Relaxed structures: Im-3m Ta(110) on 4H SiC(10-10)

12 cells of Ta(110) on 3 of SiC(10-10), with [1-10] along [1-210]; the film is strained by +1.8% and −1.0% in the plane and −0.5% along its normal. The learned potential PET-MAD placed the film on the substrate, for up to three pairs of terminations. DFT then relaxed up to 6 Å on each side of the interface, with the rest of the substrate held and the rest of the film rigid, and the same atoms of each slab alone.

The interface (C84Si84Ta60), relaxed in r2SCAN+rVV10:
228
Lattice="9.2219 0 0 0 10.0628 0 0 0 43.2" pbc="T T F"
C 1.535 0.694 7.372
C 4.609 0.694 7.372
C 7.683 0.694 7.372
Si 1.536 2.399 7.433
Si 4.61 2.399 7.433
Si 7.684 2.399 7.433
C 3.072 3.258 7.99
C 6.146 3.258 7.99
C 9.22 3.258 7.99
Si 3.072 9.985 7.981
Si 6.146 9.985 7.981
Si 9.22 9.985 7.981
C 3.071 8.194 8.218
C 6.146 8.194 8.218
C 9.22 8.194 8.218
Si 3.072 5.066 8.287
Si 6.146 5.066 8.287
Si 9.22 5.066 8.287
C 1.536 5.689 9.024
C 4.61 5.689 9.024
C 7.684 5.689 9.024
Si 1.535 7.62 8.952
Si 4.609 7.62 8.952
Si 7.683 7.62 8.952
C 3.073 0.627 9.898
C 6.147 0.627 9.898
C 9.221 0.627 9.898
Si 0 2.467 9.933
Si 3.074 2.467 9.933
Si 6.148 2.467 9.933
Si 1.536 0.002 10.769
Si 4.61 0.002 10.769
Si 7.684 0.002 10.769
C 1.536 3.169 10.757
C 4.61 3.169 10.757
C 7.684 3.169 10.757
Si 1.537 5.047 10.829
Si 4.611 5.047 10.829
Si 7.685 5.047 10.829
C 1.536 8.179 10.806
C 4.61 8.179 10.806
C 7.684 8.179 10.806
C -0.001 5.664 11.674
C 3.073 5.664 11.674
C 6.147 5.664 11.674
Si 0 7.579 11.667
Si 3.074 7.579 11.667
Si 6.148 7.579 11.667
C 1.537 0.625 12.563
C 4.611 0.625 12.563
C 7.685 0.625 12.563
Si 1.537 2.516 12.563
Si 4.611 2.516 12.563
Si 7.685 2.516 12.563
Si 0 0.001 13.45
Si 3.074 0.001 13.45
Si 6.148 0.001 13.45
C 0 3.147 13.45
C 3.074 3.147 13.45
C 6.148 3.147 13.45
Si 0 5.033 13.45
Si 3.074 5.033 13.45
Si 6.148 5.033 13.45
C 0 8.178 13.45
C 3.074 8.178 13.45
C 6.148 8.178 13.45
C 1.537 5.656 14.338
C 4.611 5.656 14.338
C 7.685 5.656 14.338
Si 1.537 7.548 14.338
Si 4.611 7.548 14.338
Si 7.685 7.548 14.338
C 0 0.625 15.225
C 3.074 0.625 15.225
C 6.148 0.625 15.225
Si 0 2.516 15.225
Si 3.074 2.516 15.225
Si 6.148 2.516 15.225
Si 1.537 0.001 16.112
Si 4.611 0.001 16.112
Si 7.685 0.001 16.112
C 1.537 3.147 16.112
C 4.611 3.147 16.112
C 7.685 3.147 16.112
Si 1.537 5.033 16.112
Si 4.611 5.033 16.112
Si 7.685 5.033 16.112
C 1.537 8.178 16.112
C 4.611 8.178 16.112
C 7.685 8.178 16.112
C 0 5.656 17
C 3.074 5.656 17
C 6.148 5.656 17
Si 0 7.548 17
Si 3.074 7.548 17
Si 6.148 7.548 17
C 1.537 0.625 17.887
C 4.611 0.625 17.887
C 7.685 0.625 17.887
Si 1.537 2.516 17.887
Si 4.611 2.516 17.887
Si 7.685 2.516 17.887
Si 0 0.001 18.774
Si 3.074 0.001 18.774
Si 6.148 0.001 18.774
C 0 3.147 18.774
C 3.074 3.147 18.774
C 6.148 3.147 18.774
Si 0 5.033 18.774
Si 3.074 5.033 18.774
Si 6.148 5.033 18.774
C 0 8.178 18.774
C 3.074 8.178 18.774
C 6.148 8.178 18.774
C 1.537 5.656 19.662
C 4.611 5.656 19.662
C 7.685 5.656 19.662
Si 1.537 7.548 19.662
Si 4.611 7.548 19.662
Si 7.685 7.548 19.662
C 0.003 0.63 20.556
C 3.074 0.63 20.563
C 6.146 0.63 20.556
Si 0.003 2.521 20.579
Si 3.074 2.518 20.586
Si 6.146 2.521 20.579
Si 7.685 0.02 21.444
Si 1.547 5.019 21.431
Si 4.601 5.019 21.431
Si 7.685 5.019 21.428
C 1.544 8.194 21.416
C 4.604 8.194 21.416
C 7.685 8.189 21.391
Si 1.537 0.024 21.46
Si 4.612 0.024 21.46
C 1.537 3.143 21.496
C 4.612 3.143 21.496
C 7.685 3.145 21.485
Si 6.153 7.538 22.232
Si 9.217 7.538 22.232
C 0.02 5.652 22.281
C 3.074 5.668 22.346
C 6.129 5.652 22.28
Si 3.074 7.561 22.276
C 7.685 0.654 23.218
C 1.53 0.649 23.253
C 4.619 0.649 23.253
Si 1.526 2.524 23.336
Si 4.622 2.524 23.336
Si 7.685 2.546 23.311
C 6.164 8.196 23.947
C 9.207 8.196 23.948
Si 3.075 5.001 24.124
Si 6.156 5.019 24.05
Si 9.216 5.019 24.051
C 3.075 8.242 24.052
Si 6.179 0.012 24.155
Si 9.192 0.013 24.155
Si 3.075 0.102 24.202
C 3.074 3.13 24.239
C 6.164 3.159 24.256
C 9.207 3.159 24.257
C 7.685 5.704 24.747
Si 7.685 7.524 24.828
Si 1.512 7.598 24.779
Si 4.638 7.597 24.779
C 1.502 5.672 25.048
C 4.648 5.671 25.048
Ta 7.689 2.107 26.303
Ta 3.077 2.137 26.465
Ta 0.776 3.792 26.481
Ta 5.379 3.792 26.481
Ta 3.076 8.818 26.631
Ta 0.808 0.498 26.697
Ta 5.346 0.497 26.697
Ta 7.688 5.337 26.791
Ta 3.076 5.473 26.818
Ta 7.688 8.995 26.937
Ta 0.755 6.99 27.012
Ta 5.398 6.991 27.011
Ta 0.804 2.119 28.942
Ta 5.353 2.119 28.942
Ta 3.078 0.445 28.982
Ta 7.689 0.523 29.007
Ta 7.689 3.645 28.973
Ta 3.078 3.717 28.988
Ta 0.788 8.857 29.027
Ta 5.368 8.857 29.027
Ta 0.772 5.353 29.079
Ta 5.384 5.354 29.079
Ta 3.078 7.143 29.072
Ta 7.689 7.135 29.099
Ta 0.774 0.41 31.305
Ta 5.385 0.41 31.305
Ta 3.08 2.087 31.305
Ta 7.691 2.087 31.305
Ta 0.774 3.764 31.305
Ta 5.385 3.764 31.305
Ta 3.08 5.441 31.305
Ta 7.691 5.441 31.305
Ta 0.774 7.119 31.305
Ta 5.385 7.119 31.305
Ta 3.08 8.796 31.305
Ta 7.691 8.796 31.305
Ta 3.082 0.409 33.658
Ta 7.692 0.409 33.658
Ta 0.776 2.087 33.658
Ta 5.387 2.087 33.658
Ta 3.082 3.764 33.658
Ta 7.692 3.764 33.658
Ta 0.776 5.441 33.658
Ta 5.387 5.441 33.658
Ta 3.082 7.118 33.658
Ta 7.692 7.118 33.658
Ta 0.776 8.795 33.658
Ta 5.387 8.795 33.658
Ta 0.782 0.408 35.846
Ta 5.393 0.408 35.846
Ta 3.088 2.086 35.846
Ta 7.699 2.086 35.846
Ta 0.782 3.763 35.846
Ta 5.393 3.763 35.846
Ta 3.088 5.44 35.846
Ta 7.699 5.44 35.846
Ta 0.782 7.117 35.846
Ta 5.393 7.117 35.846
Ta 3.088 8.794 35.846
Ta 7.699 8.794 35.846

The strained slab of Im-3m Ta(110) alone (Ta60), relaxed in r2SCAN+rVV10:
60
Lattice="9.2219 0 0 0 10.0628 0 0 0 22.4" pbc="T T F"
Ta 0.777 0.396 6.71
Ta 5.388 0.396 6.71
Ta 3.083 2.073 6.71
Ta 7.694 2.073 6.71
Ta 0.777 3.75 6.71
Ta 5.388 3.75 6.71
Ta 3.083 5.427 6.71
Ta 7.694 5.427 6.71
Ta 0.777 7.104 6.71
Ta 5.388 7.104 6.711
Ta 3.083 8.781 6.71
Ta 7.694 8.781 6.71
Ta 3.082 0.396 8.911
Ta 7.693 0.396 8.911
Ta 0.777 2.073 8.911
Ta 5.388 2.073 8.911
Ta 3.082 3.75 8.911
Ta 7.693 3.75 8.911
Ta 0.777 5.427 8.911
Ta 5.388 5.427 8.911
Ta 3.082 7.104 8.911
Ta 7.693 7.104 8.911
Ta 0.777 8.781 8.911
Ta 5.388 8.781 8.911
Ta 0.777 0.396 11.201
Ta 5.388 0.396 11.201
Ta 3.083 2.073 11.201
Ta 7.694 2.073 11.201
Ta 0.777 3.75 11.201
Ta 5.388 3.75 11.201
Ta 3.083 5.427 11.201
Ta 7.694 5.427 11.201
Ta 0.777 7.104 11.201
Ta 5.388 7.104 11.201
Ta 3.083 8.781 11.201
Ta 7.694 8.781 11.201
Ta 3.084 0.395 13.554
Ta 7.695 0.395 13.554
Ta 0.779 2.072 13.554
Ta 5.39 2.072 13.554
Ta 3.084 3.749 13.554
Ta 7.695 3.749 13.554
Ta 0.779 5.426 13.554
Ta 5.39 5.426 13.554
Ta 3.084 7.103 13.554
Ta 7.695 7.103 13.554
Ta 0.779 8.78 13.554
Ta 5.39 8.78 13.554
Ta 0.785 0.394 15.742
Ta 5.396 0.394 15.742
Ta 3.091 2.071 15.742
Ta 7.702 2.071 15.742
Ta 0.785 3.748 15.742
Ta 5.396 3.748 15.742
Ta 3.091 5.425 15.742
Ta 7.702 5.425 15.742
Ta 0.785 7.103 15.742
Ta 5.396 7.103 15.742
Ta 3.091 8.78 15.742
Ta 7.702 8.78 15.742
